Relaxed point defects in SnGe4Si5 (I-4)

Each is one defect in a periodic cell, named by the atoms that it adds and removes. Nearby atoms may have rearranged, and its site needn't be the most stable one. Unless it was free, the lattice is the bulk crystal's, which may come from another functional.

One Sn vacancy (Ge20Si25Sn4, charge +2), loosely relaxed in r2SCAN:
49
Lattice="0 8.8956 -5.6342 8.8956 0 -5.6342 -4.4478 -4.4478 -8.4512" pbc="T T T"
Si 3.632 1.684 -16.939
Ge 5.415 2.55 -15.601
Si 0.049 4.388 -15.533
Ge 1.92 0.889 -15.426
Si 2.822 -1.015 -14.12
Si 0.933 2.69 -14.103
Sn 4.451 4.444 -14.085
Ge 0.952 -1.868 -12.867
Ge -0.928 1.89 -12.816
Si 4.448 0.005 -12.725
Ge 2.575 3.495 -12.551
Ge 6.322 5.4 -12.558
Ge -2.385 5.456 -12.503
Si 1.727 -3.511 -11.284
Si 5.28 -1.719 -11.342
Sn 0.016 -0.001 -11.296
Si 3.586 1.7 -11.286
Si 1.709 5.333 -11.255
Si 5.254 7.193 -11.32
Si -1.705 3.539 -11.235
Si 7.166 3.569 -11.243
Ge 3.506 -2.564 -9.981
Ge 5.419 2.545 -9.961
Ge 3.453 6.338 -9.931
Ge -1.879 -0.957 -9.795
Ge 7.006 -0.98 -9.799
Ge 1.889 0.961 -9.766
Si 0.005 4.512 -9.836
Ge 6.821 7.845 -9.63
Si -0.828 -2.739 -8.557
Si 2.721 -0.873 -8.461
Si 0.859 2.742 -8.486
Sn 4.436 4.435 -8.455
Si 6.19 0.835 -8.421
Si -2.707 0.858 -8.441
Si -0.885 6.236 -8.404
Si 2.685 8.04 -8.38
Ge 0.951 -1.879 -7.161
Ge -0.954 1.905 -7.17
Si 4.414 0.032 -7.081
Ge 8.078 1.606 -7.1
Ge 2.498 3.589 -6.955
Ge 0.808 7.306 -7.005
Si 3.548 1.771 -5.702
Sn 0.009 0.019 -5.639
Si 1.651 5.437 -5.589
Si -0.001 4.402 -4.229
Ge 1.941 0.949 -4.143
Si 0.888 2.653 -2.825

One Sn vacancy (Ge20Si25Sn4, charge -2), relaxed in r2SCAN:
49
Lattice="0 8.8956 -5.6342 8.8956 0 -5.6342 -4.4478 -4.4478 -8.4512" pbc="T T T"
Si 3.54 1.786 -16.974
Ge 5.419 2.532 -15.646
Si 0.031 4.44 -15.505
Ge 1.978 0.871 -15.377
Si 2.83 -1.054 -14.086
Si 0.882 2.682 -14.101
Sn 4.455 4.445 -14.113
Ge -2.897 5.169 -12.874
Ge 0.992 -1.93 -12.79
Ge -0.973 1.922 -12.768
Si 4.468 -0.058 -12.681
Ge 2.563 3.491 -12.566
Ge 6.299 5.453 -12.549
Si 5.338 -1.843 -11.373
Si 1.755 -3.681 -11.307
Sn -0.002 -0.013 -11.28
Si 3.597 1.692 -11.29
Si -1.755 3.676 -11.28
Si 7.177 3.604 -11.248
Si 1.715 5.336 -11.229
Si 5.379 7.27 -11.191
Ge 3.476 -2.556 -10.025
Ge 5.425 2.55 -9.953
Ge 3.5 6.375 -9.955
Ge 7.367 8.128 -10.03
Ge 6.942 -1 -9.791
Si -0.02 4.493 -9.848
Ge -1.865 -1.011 -9.74
Ge 1.892 0.958 -9.742
Si 0.865 2.771 -8.463
Si -0.933 -2.825 -8.403
Si 2.737 -0.886 -8.43
Si -2.727 0.849 -8.443
Si 6.21 0.849 -8.4
Sn 4.461 4.472 -8.434
Si -0.866 6.237 -8.41
Si 2.693 8.046 -8.379
Ge 0.934 -1.907 -7.176
Ge -0.956 1.891 -7.149
Si 4.457 0.009 -7.048
Ge 8.148 1.487 -7.025
Ge 0.768 7.403 -7.008
Ge 2.508 3.62 -6.914
Si 3.578 1.776 -5.677
Sn -0.001 -0.017 -5.608
Si 1.611 5.503 -5.595
Si -0.013 4.467 -4.194
Ge 1.929 0.98 -4.124
Si 0.852 2.69 -2.801

One Sn vacancy (Ge20Si25Sn4, charge +1, atomic moments summing to 0.5 μB), loosely relaxed in r2SCAN:
49
Lattice="0 8.8956 -5.6342 8.8956 0 -5.6342 -4.4478 -4.4478 -8.4512" pbc="T T T"
Si 3.593 1.72 -16.956
Ge 5.395 2.532 -15.603
Si 0.05 4.385 -15.54
Ge 1.937 0.889 -15.419
Si 2.803 -1.016 -14.118
Si 0.923 2.681 -14.101
Sn 4.444 4.441 -14.087
Ge 0.953 -1.889 -12.85
Ge -0.934 1.881 -12.807
Si 4.435 -0.008 -12.72
Ge 6.302 5.409 -12.552
Ge 2.566 3.494 -12.548
Ge -2.396 5.44 -12.494
Si 1.726 -3.569 -11.302
Si 5.257 -1.739 -11.339
Sn 0.008 -0.021 -11.29
Si 3.581 1.698 -11.28
Si 5.302 7.223 -11.288
Si -1.708 3.529 -11.215
Si 7.166 3.576 -11.242
Si 1.722 5.336 -11.237
Ge 3.469 -2.574 -9.987
Ge 5.413 2.554 -9.957
Ge 3.481 6.358 -9.938
Ge -1.89 -0.971 -9.784
Ge 6.992 -0.992 -9.8
Ge 1.88 0.951 -9.759
Si 0.006 4.511 -9.826
Ge 7.088 7.987 -9.841
Si -0.836 -2.76 -8.548
Si 2.714 -0.883 -8.452
Si 0.86 2.739 -8.477
Si 6.182 0.836 -8.421
Si -2.72 0.852 -8.435
Sn 4.441 4.453 -8.446
Si -0.891 6.229 -8.396
Si 2.684 8.038 -8.381
Ge 0.941 -1.892 -7.153
Ge -0.961 1.901 -7.164
Si 4.413 0.018 -7.08
Ge 8.089 1.58 -7.09
Ge 2.499 3.599 -6.95
Ge 0.796 7.335 -7
Si 3.551 1.771 -5.704
Sn 0.002 0.013 -5.633
Si 1.638 5.449 -5.592
Si -0.01 4.428 -4.22
Ge 1.934 0.955 -4.143
Si 0.87 2.663 -2.828

One Sn vacancy (Ge20Si25Sn4, charge -1, atomic moments summing to 0.5 μB), loosely relaxed in r2SCAN:
49
Lattice="0 8.8956 -5.6342 8.8956 0 -5.6342 -4.4478 -4.4478 -8.4512" pbc="T T T"
Si 3.569 1.768 -16.953
Ge 5.421 2.516 -15.605
Si 0.021 4.413 -15.515
Ge 1.968 0.871 -15.385
Si 2.823 -1.056 -14.103
Si 0.891 2.677 -14.1
Sn 4.459 4.448 -14.093
Ge 0.985 -1.923 -12.802
Ge -0.963 1.9 -12.778
Si 4.451 -0.057 -12.69
Ge -2.846 5.189 -12.705
Ge 2.564 3.488 -12.563
Ge 6.321 5.456 -12.555
Si 1.742 -3.636 -11.275
Si 5.285 -1.812 -11.337
Sn -0.002 -0.025 -11.275
Si 3.588 1.689 -11.291
Si 7.177 3.606 -11.254
Si -1.733 3.597 -11.236
Si 1.733 5.339 -11.236
Si 5.43 7.296 -11.223
Ge 3.455 -2.551 -9.976
Ge 5.42 2.558 -9.97
Ge 3.538 6.384 -9.975
Ge 7.376 8.143 -9.916
Ge -1.889 -1.015 -9.752
Ge 6.95 -1.002 -9.801
Si -0.003 4.492 -9.845
Ge 1.887 0.956 -9.74
Si 0.867 2.764 -8.464
Si -0.972 -2.844 -8.445
Si 2.704 -0.883 -8.41
Si -2.723 0.834 -8.424
Si 6.193 0.847 -8.434
Sn 4.462 4.473 -8.447
Si -0.863 6.232 -8.428
Si 2.701 8.039 -8.408
Ge 0.888 -1.926 -7.168
Si 4.45 0.021 -7.058
Ge 8.12 1.537 -7.103
Ge -0.953 1.893 -7.15
Ge 0.782 7.394 -7.051
Ge 2.512 3.624 -6.928
Si 3.578 1.784 -5.691
Sn -0.004 -0.011 -5.614
Si 1.618 5.508 -5.616
Si -0.007 4.475 -4.218
Ge 1.938 0.975 -4.146
Si 0.856 2.695 -2.843

One Ge vacancy (Ge19Si25Sn5, charge +2), loosely relaxed in r2SCAN:
49
Lattice="0 8.8956 -5.6342 8.8956 0 -5.6342 -4.4478 -4.4478 -8.4512" pbc="T T T"
Si 3.578 1.718 -16.925
Ge 5.39 2.571 -15.633
Si 0.021 4.339 -15.555
Ge 1.893 0.92 -15.423
Si 2.712 -0.916 -14.094
Si 0.908 2.673 -14.082
Sn 4.43 4.467 -14.087
Ge 0.908 -1.902 -12.845
Ge -0.955 1.862 -12.806
Si 4.399 0.005 -12.716
Ge 2.573 3.487 -12.552
Ge 6.329 5.402 -12.561
Si 5.176 -1.831 -11.442
Si 1.686 -3.546 -11.25
Si -1.769 3.561 -11.334
Si 1.734 5.342 -11.254
Si 5.403 7.24 -11.283
Sn 0.009 -0.037 -11.239
Si 3.584 1.704 -11.249
Si 7.164 3.567 -11.245
Ge 3.437 -2.542 -9.98
Ge 3.542 6.347 -9.996
Ge 6.936 -1.062 -9.884
Ge 5.437 2.527 -9.942
Si -0.038 4.52 -9.907
Ge -1.966 -0.958 -9.763
Ge 7.159 8.035 -9.755
Ge 1.879 0.952 -9.744
Si -0.856 -2.779 -8.635
Si 0.812 2.747 -8.522
Sn 4.438 4.441 -8.467
Si 2.693 -0.875 -8.417
Si 6.2 0.792 -8.423
Si -2.749 0.884 -8.422
Si -0.884 6.236 -8.41
Si 2.713 7.999 -8.44
Sn -3.794 -4.026 -7.804
Ge 0.892 -1.933 -7.178
Ge -0.963 1.897 -7.173
Si 4.438 -0.011 -7.064
Ge 8.051 1.769 -7.068
Ge 2.503 3.529 -6.998
Ge 0.952 7.144 -7.033
Sn -0.036 -0.018 -5.653
Si 3.525 1.73 -5.705
Si 1.684 5.333 -5.601
Ge 1.885 0.924 -4.152
Si -0.021 4.437 -4.227
Si 0.85 2.69 -2.857

One Ge vacancy (Ge19Si25Sn5, charge -2, atomic moments summing to 1 μB), loosely relaxed in r2SCAN:
49
Lattice="0 8.8956 -5.6342 8.8956 0 -5.6342 -4.4478 -4.4478 -8.4512" pbc="T T T"
Si 3.525 1.748 -16.979
Ge 5.377 2.491 -15.623
Si 0.01 4.423 -15.568
Ge 1.899 0.908 -15.411
Si 2.748 -0.96 -14.123
Si 0.866 2.709 -14.137
Sn 4.428 4.442 -14.123
Sn -3.268 5.022 -13.113
Ge 0.942 -1.928 -12.836
Ge -0.965 1.871 -12.82
Si 4.398 -0.021 -12.69
Ge 2.534 3.501 -12.578
Ge 6.308 5.417 -12.58
Si 5.218 -1.8 -11.369
Si 1.72 -3.642 -11.324
Sn -0.013 -0.025 -11.315
Si 3.563 1.714 -11.295
Si -1.82 3.552 -11.317
Si 7.152 3.577 -11.265
Si 1.685 5.337 -11.265
Si 5.408 7.246 -11.261
Ge 3.415 -2.554 -9.995
Ge 5.407 2.532 -9.956
Ge 3.505 6.365 -10.005
Si -0.077 4.47 -9.905
Ge 7.32 8.108 -9.935
Ge -1.897 -0.983 -9.799
Ge 6.92 -1.015 -9.807
Ge 1.864 0.937 -9.77
Si -0.997 -2.842 -8.539
Si 0.82 2.736 -8.52
Sn 4.416 4.451 -8.47
Si 2.663 -0.901 -8.424
Si -2.76 0.823 -8.436
Si 6.202 0.84 -8.399
Si -0.868 6.212 -8.44
Si 2.689 7.992 -8.426
Ge 0.832 -1.939 -7.2
Ge -0.984 1.88 -7.174
Si 4.427 -0.021 -7.068
Ge 8.115 1.634 -6.996
Ge 2.489 3.528 -6.964
Ge 0.853 7.26 -7.004
Si 3.536 1.72 -5.703
Sn -0.047 -0.027 -5.641
Si 1.649 5.383 -5.643
Si -0.025 4.444 -4.232
Ge 1.882 0.935 -4.136
Si 0.825 2.695 -2.846

One Ge vacancy (Ge19Si25Sn5, charge -4), relaxed in r2SCAN:
49
Lattice="0 8.8956 -5.6342 8.8956 0 -5.6342 -4.4478 -4.4478 -8.4512" pbc="T T T"
Si 3.507 1.755 -17.028
Ge 5.369 2.492 -15.66
Si -0.011 4.449 -15.585
Ge 1.899 0.941 -15.406
Si 2.755 -0.953 -14.166
Si 0.825 2.733 -14.16
Sn 4.431 4.439 -14.144
Sn -3.152 5.105 -13.037
Ge 0.967 -1.939 -12.836
Ge -0.997 1.856 -12.834
Si 4.385 -0.014 -12.688
Ge 2.511 3.508 -12.61
Ge 6.312 5.418 -12.592
Si 1.743 -3.692 -11.37
Si 5.279 -1.756 -11.348
Sn -0.023 -0.035 -11.331
Si 3.546 1.733 -11.323
Si -1.788 3.571 -11.333
Si 7.149 3.578 -11.273
Si 1.674 5.327 -11.268
Si 5.385 7.221 -11.255
Ge 3.431 -2.552 -10.028
Ge 5.394 2.515 -9.969
Ge 3.479 6.368 -9.991
Ge 7.345 8.09 -10.046
Si -0.076 4.446 -9.904
Ge -1.91 -0.993 -9.79
Ge 1.862 0.943 -9.777
Ge 6.928 -0.991 -9.743
Si -0.954 -2.812 -8.514
Si -2.778 0.831 -8.454
Si 0.844 2.742 -8.507
Sn 4.418 4.444 -8.471
Si -0.836 6.183 -8.452
Si 2.694 -0.89 -8.442
Si 6.211 0.88 -8.375
Si 2.626 7.962 -8.387
Ge 0.873 -1.915 -7.202
Ge -0.985 1.876 -7.179
Si 4.446 -0.029 -7.066
Ge 8.105 1.561 -6.903
Ge 2.514 3.491 -6.926
Ge 0.749 7.302 -6.929
Si 3.542 1.679 -5.675
Si 1.623 5.373 -5.7
Sn -0.048 -0.025 -5.626
Si -0.009 4.425 -4.232
Ge 1.867 0.933 -4.09
Si 0.769 2.679 -2.804

One Ge vacancy (Ge19Si25Sn5, charge +1, atomic moments summing to 0.5 μB), loosely relaxed in r2SCAN:
49
Lattice="0 8.8956 -5.6342 8.8956 0 -5.6342 -4.4478 -4.4478 -8.4512" pbc="T T T"
Si 3.58 1.725 -16.939
Ge 5.391 2.524 -15.603
Si 0.03 4.4 -15.571
Ge 1.888 0.931 -15.433
Si 2.724 -0.914 -14.099
Si 0.893 2.708 -14.11
Sn 4.424 4.451 -14.096
Sn -3.45 4.948 -13.289
Ge 0.915 -1.891 -12.854
Ge -0.945 1.879 -12.819
Si 4.403 -0.008 -12.7
Ge 2.558 3.487 -12.554
Ge 6.316 5.401 -12.566
Si 5.182 -1.822 -11.4
Si 1.702 -3.554 -11.287
Sn 0.003 -0.007 -11.281
Si 3.583 1.702 -11.252
Si -1.832 3.55 -11.329
Si 7.163 3.562 -11.253
Si 1.701 5.339 -11.259
Si 5.403 7.24 -11.279
Ge 3.424 -2.546 -9.978
Ge 3.519 6.348 -10.001
Ge 6.937 -1.044 -9.859
Ge 5.434 2.533 -9.94
Si -0.075 4.505 -9.913
Ge -1.906 -0.954 -9.801
Ge 1.873 0.941 -9.753
Ge 7.212 8.067 -9.801
Si -1.011 -2.846 -8.585
Si 0.799 2.739 -8.53
Sn 4.425 4.445 -8.468
Si 2.645 -0.904 -8.412
Si -2.748 0.839 -8.42
Si 6.196 0.798 -8.405
Si -0.884 6.237 -8.405
Si 2.728 8.01 -8.441
Ge 0.815 -1.967 -7.197
Ge -0.974 1.881 -7.175
Si 4.413 -0.025 -7.069
Ge 8.073 1.759 -7.054
Ge 2.488 3.524 -7.003
Ge 0.961 7.159 -7.03
Sn -0.035 -0.03 -5.654
Si 3.529 1.73 -5.712
Si 1.69 5.339 -5.6
Ge 1.885 0.927 -4.16
Si -0.025 4.436 -4.233
Si 0.867 2.696 -2.855

One Ge vacancy (Ge19Si25Sn5, charge -1, atomic moments summing to 0.5 μB), loosely relaxed in r2SCAN:
49
Lattice="0 8.8956 -5.6342 8.8956 0 -5.6342 -4.4478 -4.4478 -8.4512" pbc="T T T"
Si 3.534 1.741 -16.962
Ge 5.383 2.492 -15.618
Si 0.013 4.411 -15.564
Ge 1.907 0.887 -15.413
Si 2.761 -0.987 -14.111
Si 0.871 2.693 -14.126
Sn 4.424 4.44 -14.118
Sn -3.275 5.015 -13.103
Ge 0.939 -1.923 -12.842
Ge -0.97 1.876 -12.824
Si 4.405 -0.032 -12.694
Ge 2.541 3.491 -12.578
Ge 6.301 5.415 -12.581
Si 5.216 -1.804 -11.355
Si 1.71 -3.628 -11.309
Sn -0.013 -0.02 -11.308
Si 3.568 1.702 -11.286
Si -1.808 3.546 -11.295
Si 7.151 3.573 -11.264
Si 1.694 5.334 -11.259
Si 5.405 7.255 -11.258
Ge 3.413 -2.553 -9.993
Ge 5.406 2.539 -9.959
Ge 3.513 6.361 -10.005
Si -0.069 4.476 -9.908
Ge 7.313 8.106 -9.914
Ge -1.894 -0.98 -9.802
Ge 6.922 -1.016 -9.821
Ge 1.864 0.937 -9.77
Si -0.997 -2.848 -8.536
Si 0.817 2.739 -8.517
Sn 4.418 4.452 -8.464
Si 2.655 -0.903 -8.418
Si -2.754 0.821 -8.427
Si 6.191 0.832 -8.405
Si -0.88 6.213 -8.438
Si 2.696 8.002 -8.43
Ge 0.832 -1.948 -7.198
Ge -0.98 1.878 -7.177
Si 4.417 -0.012 -7.072
Ge 8.11 1.634 -7.055
Ge 2.478 3.557 -6.972
Ge 0.842 7.273 -7.047
Si 3.534 1.742 -5.708
Sn -0.043 -0.028 -5.641
Si 1.634 5.413 -5.633
Ge 1.889 0.938 -4.155
Si -0.033 4.45 -4.24
Si 0.841 2.697 -2.855

One Ge vacancy (Ge19Si25Sn5, charge -3, atomic moments summing to 0.5 μB), loosely relaxed in r2SCAN:
49
Lattice="0 8.8956 -5.6342 8.8956 0 -5.6342 -4.4478 -4.4478 -8.4512" pbc="T T T"
Si 3.579 1.759 -16.942
Ge 5.483 2.575 -15.672
Si -0.018 4.483 -15.493
Ge 1.914 0.952 -15.383
Si 2.754 -0.91 -14.108
Si 0.843 2.735 -14.127
Sn 4.437 4.431 -14.125
Ge 0.964 -1.895 -12.794
Ge -0.995 1.962 -12.766
Si 4.45 -0.057 -12.67
Ge 2.537 3.494 -12.578
Ge 6.337 5.411 -12.585
Si 5.307 -1.947 -11.448
Si -1.826 3.85 -11.443
Si 1.711 -3.615 -11.262
Sn -0.055 0.005 -11.272
Si 3.571 1.695 -11.311
Si 7.185 3.575 -11.263
Si 1.701 5.342 -11.256
Si 5.394 7.222 -11.274
Ge 3.478 -2.536 -10.001
Ge 5.412 2.524 -9.979
Ge 3.521 6.358 -9.995
Si -0.045 4.455 -9.906
Ge 6.921 -1.039 -9.829
Ge 1.88 0.941 -9.759
Ge 7.184 8.048 -9.844
Ge -1.879 -1.036 -9.695
Si -2.754 0.847 -8.454
Si 0.858 2.748 -8.497
Sn 4.456 4.447 -8.459
Si -0.845 6.195 -8.467
Si 2.692 -0.898 -8.423
Si 6.187 0.831 -8.439
Si 2.724 8.001 -8.415
Si -1.129 -2.964 -8.317
Sn -3.819 -4.083 -7.97
Ge 0.85 -1.963 -7.226
Ge -0.96 1.869 -7.167
Si 4.445 -0.011 -7.064
Ge 8.017 1.737 -7.066
Ge 0.9 7.153 -7.061
Ge 2.539 3.504 -6.926
Si 3.57 1.708 -5.656
Sn -0.015 -0.052 -5.641
Si 1.699 5.369 -5.633
Si 0.006 4.458 -4.224
Ge 1.878 0.945 -4.101
Si 0.846 2.731 -2.807

One Si vacancy (Ge20Si24Sn5, charge +2), loosely relaxed in r2SCAN:
49
Lattice="0 8.8956 -5.6342 8.8956 0 -5.6342 -4.4478 -4.4478 -8.4512" pbc="T T T"
Si 3.591 1.738 -16.9
Ge 5.415 2.585 -15.576
Si -0.042 4.405 -15.506
Ge 1.927 0.937 -15.362
Si 0.889 2.737 -14.081
Sn 4.429 4.501 -14.079
Si 2.75 -0.922 -14.041
Ge 6.424 5.742 -12.892
Ge 0.937 -1.895 -12.8
Si 4.455 -0.008 -12.659
Ge -0.938 1.979 -12.73
Ge -2.587 5.34 -12.611
Ge 2.553 3.511 -12.549
Si 7.227 3.746 -11.406
Si 1.66 -3.591 -11.262
Si 5.258 -1.78 -11.268
Sn -0.005 0.003 -11.258
Si 3.587 1.733 -11.287
Si 5.355 7.276 -11.33
Si 1.752 5.358 -11.214
Si -1.668 3.695 -11.079
Ge 5.441 2.661 -10.097
Ge 3.4 -2.572 -10.002
Ge 3.584 6.341 -10.045
Ge -1.907 -0.942 -9.764
Ge 1.905 0.958 -9.769
Ge 7.032 7.955 -9.778
Si 0.17 4.591 -9.642
Ge 6.859 -1.193 -9.498
Si -0.897 -2.747 -8.475
Si 6.139 0.928 -8.477
Si 2.697 -0.88 -8.408
Si -2.735 0.88 -8.396
Si 0.916 2.699 -8.383
Sn 4.482 4.46 -8.436
Si 2.703 7.936 -8.449
Ge 0.841 6.643 -7.458
Ge 7.948 1.864 -7.188
Ge 0.915 -1.901 -7.149
Si 4.416 0.072 -7.085
Ge -0.944 1.85 -7.099
Ge 2.608 3.502 -6.893
Sn 0.013 8.727 -5.788
Si 3.554 1.711 -5.619
Si 1.733 5.337 -5.576
Sn -0.103 -0.132 -5.463
Si 0.005 4.477 -4.247
Ge 1.874 0.902 -4.113
Si 0.863 2.722 -2.849

One Si vacancy (Ge20Si24Sn5, charge -2), loosely relaxed in r2SCAN:
49
Lattice="0 8.8956 -5.6342 8.8956 0 -5.6342 -4.4478 -4.4478 -8.4512" pbc="T T T"
Si 3.559 1.746 -16.883
Ge 5.396 2.627 -15.579
Si -0.02 4.491 -15.479
Ge 1.83 0.953 -15.392
Si 0.867 2.78 -14.077
Sn 4.432 -4.39 -14.043
Sn 4.346 4.445 -13.998
Si 2.76 -0.731 -13.943
Ge -0.961 1.93 -12.768
Ge 0.925 -1.785 -12.744
Si 4.392 0.371 -12.519
Ge 6.326 5.373 -12.526
Ge -2.597 5.515 -12.507
Ge 2.635 3.148 -12.43
Si 1.747 5.208 -11.255
Si 5.303 7.189 -11.271
Si 1.695 -3.5 -11.219
Si 5.242 -1.529 -11.244
Si -1.727 3.641 -11.225
Sn 0.081 0.135 -11.132
Si 7.106 3.534 -11.143
Ge 5.125 2.325 -10.236
Ge 3.486 6.3 -9.96
Ge 3.474 -2.488 -9.917
Ge 2.197 1.197 -9.925
Si 0.012 4.454 -9.822
Ge -1.889 -0.886 -9.717
Ge 6.97 -0.892 -9.681
Ge 6.971 7.98 -9.711
Si 0.873 2.685 -8.473
Sn 4.467 4.323 -8.528
Si -0.89 -2.68 -8.429
Si 2.67 -0.757 -8.444
Si -2.759 0.941 -8.38
Si 6.113 1.005 -8.412
Si -0.906 6.179 -8.444
Si 2.722 8.03 -8.421
Ge 0.997 -1.918 -7.129
Ge -0.953 1.942 -7.125
Ge 7.917 1.976 -7.082
Ge 0.933 7.026 -7.129
Si 4.435 0.025 -7.032
Ge 2.536 3.52 -6.94
Sn -0.024 0 -5.612
Si 3.571 1.758 -5.63
Si 1.704 5.346 -5.583
Si -0.023 4.476 -4.213
Ge 1.875 0.982 -4.093
Si 0.861 2.781 -2.782

One Si vacancy (Ge20Si24Sn5, charge +1, atomic moments summing to 0.6 μB), loosely relaxed in r2SCAN:
49
Lattice="0 8.8956 -5.6342 8.8956 0 -5.6342 -4.4478 -4.4478 -8.4512" pbc="T T T"
Si 3.589 1.728 -16.924
Ge 5.41 2.574 -15.59
Si -0.018 4.423 -15.502
Ge 1.92 0.945 -15.369
Si 0.883 2.74 -14.08
Sn 4.426 4.479 -14.081
Si 2.747 -0.904 -14.045
Ge 6.431 5.692 -12.916
Ge 0.939 -1.9 -12.8
Si 4.458 -0.005 -12.652
Ge -0.94 1.951 -12.738
Ge -2.591 5.349 -12.594
Ge 2.548 3.504 -12.538
Si 7.228 3.717 -11.405
Si 1.678 -3.59 -11.27
Si 5.276 -1.763 -11.253
Sn -0.004 0.003 -11.256
Si 3.585 1.729 -11.275
Si 5.357 7.227 -11.349
Si 1.733 5.347 -11.202
Si -1.672 3.675 -11.112
Ge 5.452 2.643 -10.083
Ge 3.417 -2.574 -9.995
Ge 3.568 6.353 -10.027
Ge -1.909 -0.955 -9.751
Ge 7.026 7.947 -9.789
Ge 1.901 0.959 -9.748
Si 0.114 4.574 -9.664
Ge 6.885 -1.168 -9.505
Si -0.894 -2.751 -8.464
Si 6.142 0.912 -8.461
Si 2.708 -0.878 -8.407
Si -2.734 0.875 -8.407
Si 0.899 2.717 -8.397
Sn 4.47 4.455 -8.446
Si 2.73 7.97 -8.44
Ge 0.864 6.735 -7.446
Ge 7.944 1.865 -7.172
Ge 0.923 -1.895 -7.134
Si 4.424 0.059 -7.059
Ge -0.945 1.85 -7.104
Ge 2.588 3.503 -6.895
Sn 0.024 8.747 -5.771
Si 3.544 1.716 -5.626
Si 1.72 5.367 -5.61
Sn -0.099 -0.124 -5.47
Si 0.009 4.474 -4.262
Ge 1.87 0.917 -4.102
Si 0.856 2.727 -2.85

One Si vacancy (Ge20Si24Sn5, charge -1, atomic moments summing to 0.5 μB), loosely relaxed in r2SCAN:
49
Lattice="0 8.8956 -5.6342 8.8956 0 -5.6342 -4.4478 -4.4478 -8.4512" pbc="T T T"
Si 3.551 1.737 -16.888
Ge 5.37 2.603 -15.548
Si -0.021 4.481 -15.463
Ge 1.837 0.934 -15.386
Si 0.839 2.755 -14.073
Sn 4.428 -4.392 -14.037
Si 2.768 -0.735 -13.919
Sn 4.347 4.41 -13.932
Ge 0.938 -1.819 -12.75
Ge -0.984 1.913 -12.771
Si 4.491 0.225 -12.472
Ge 6.32 5.392 -12.501
Ge -2.571 5.465 -12.509
Ge 2.489 3.311 -12.384
Si 5.296 7.215 -11.28
Si 1.696 -3.521 -11.209
Si 5.298 -1.634 -11.203
Sn 0.02 0.082 -11.178
Si -1.741 3.61 -11.205
Si 7.149 3.553 -11.169
Si 1.695 5.329 -11.248
Ge 5.225 2.33 -10.272
Ge 2.083 1.204 -10.007
Ge 3.483 6.335 -9.959
Ge 3.48 -2.532 -9.896
Si -0.014 4.489 -9.824
Ge -1.904 -0.901 -9.694
Ge 7 -0.904 -9.666
Ge 6.971 7.977 -9.709
Sn 4.461 4.32 -8.572
Si 2.712 -0.731 -8.505
Si 0.888 2.724 -8.507
Si -0.883 -2.685 -8.427
Si -2.74 0.932 -8.357
Si 6.134 1.003 -8.429
Si -0.912 6.184 -8.422
Si 2.715 8.035 -8.406
Ge 0.987 -1.827 -7.177
Si 4.439 0.051 -7.054
Ge -0.925 1.965 -7.149
Ge 7.93 1.981 -7.079
Ge 0.927 7.03 -7.118
Ge 2.552 3.52 -6.954
Sn -0.025 0.038 -5.612
Si 3.567 1.759 -5.636
Si 1.701 5.341 -5.597
Si -0.009 4.47 -4.208
Ge 1.88 0.982 -4.085
Si 0.868 2.781 -2.778

One interstitial Sn atom (Ge20Si25Sn6, charge +2), loosely relaxed in r2SCAN:
51
Lattice="0 8.8956 -5.6342 8.8956 0 -5.6342 -4.4478 -4.4478 -8.4512" pbc="T T T"
Si 3.648 1.703 -16.932
Ge 5.446 2.507 -15.574
Si 0.025 4.414 -15.488
Ge 1.907 1.019 -15.434
Si 2.726 -0.785 -14.084
Si 0.934 2.748 -14.092
Sn 4.515 4.41 -14.058
Ge 0.923 -1.867 -12.775
Ge -0.879 1.849 -12.827
Ge 3.658 -2.753 -12.71
Si 4.474 0.074 -12.628
Ge 6.41 5.371 -12.551
Ge 2.597 3.514 -12.549
Sn -2.431 5.338 -12.544
Si 3.598 1.763 -11.252
Si 1.748 5.327 -11.257
Si 5.374 7.149 -11.321
Si 1.729 -3.582 -11.213
Si 5.369 -1.593 -11.152
Sn 0.048 0.032 -11.241
Si -1.6 3.388 -11.167
Si 7.231 3.554 -11.238
Ge 5.459 2.554 -9.96
Ge 3.559 6.31 -10.006
Si 0.075 4.392 -9.858
Ge 3.529 -2.548 -9.848
Ge 7.048 7.898 -9.767
Ge -1.848 -0.921 -9.749
Ge 1.942 0.96 -9.723
Si -0.728 -2.667 -8.58
Sn 4.475 4.43 -8.452
Si -0.848 6.083 -8.509
Si 2.808 7.986 -8.477
Si 2.769 -0.832 -8.382
Si -2.688 0.861 -8.396
Si 6.206 0.892 -8.406
Si 0.935 2.715 -8.443
Ge 1.1 6.767 -7.301
Ge 7.992 1.918 -7.174
Ge 1.012 -1.878 -7.145
Ge -0.907 1.895 -7.147
Si 4.515 -0.012 -7.028
Ge 2.623 3.434 -6.914
Sn 0.093 8.652 -5.872
Sn 0.049 0.01 -5.641
Si 3.599 1.665 -5.646
Si 1.797 5.242 -5.597
Si 0.047 4.426 -4.225
Ge 1.931 0.927 -4.093
Ge -1.76 -0.914 -4.035
Si 0.948 2.728 -2.833
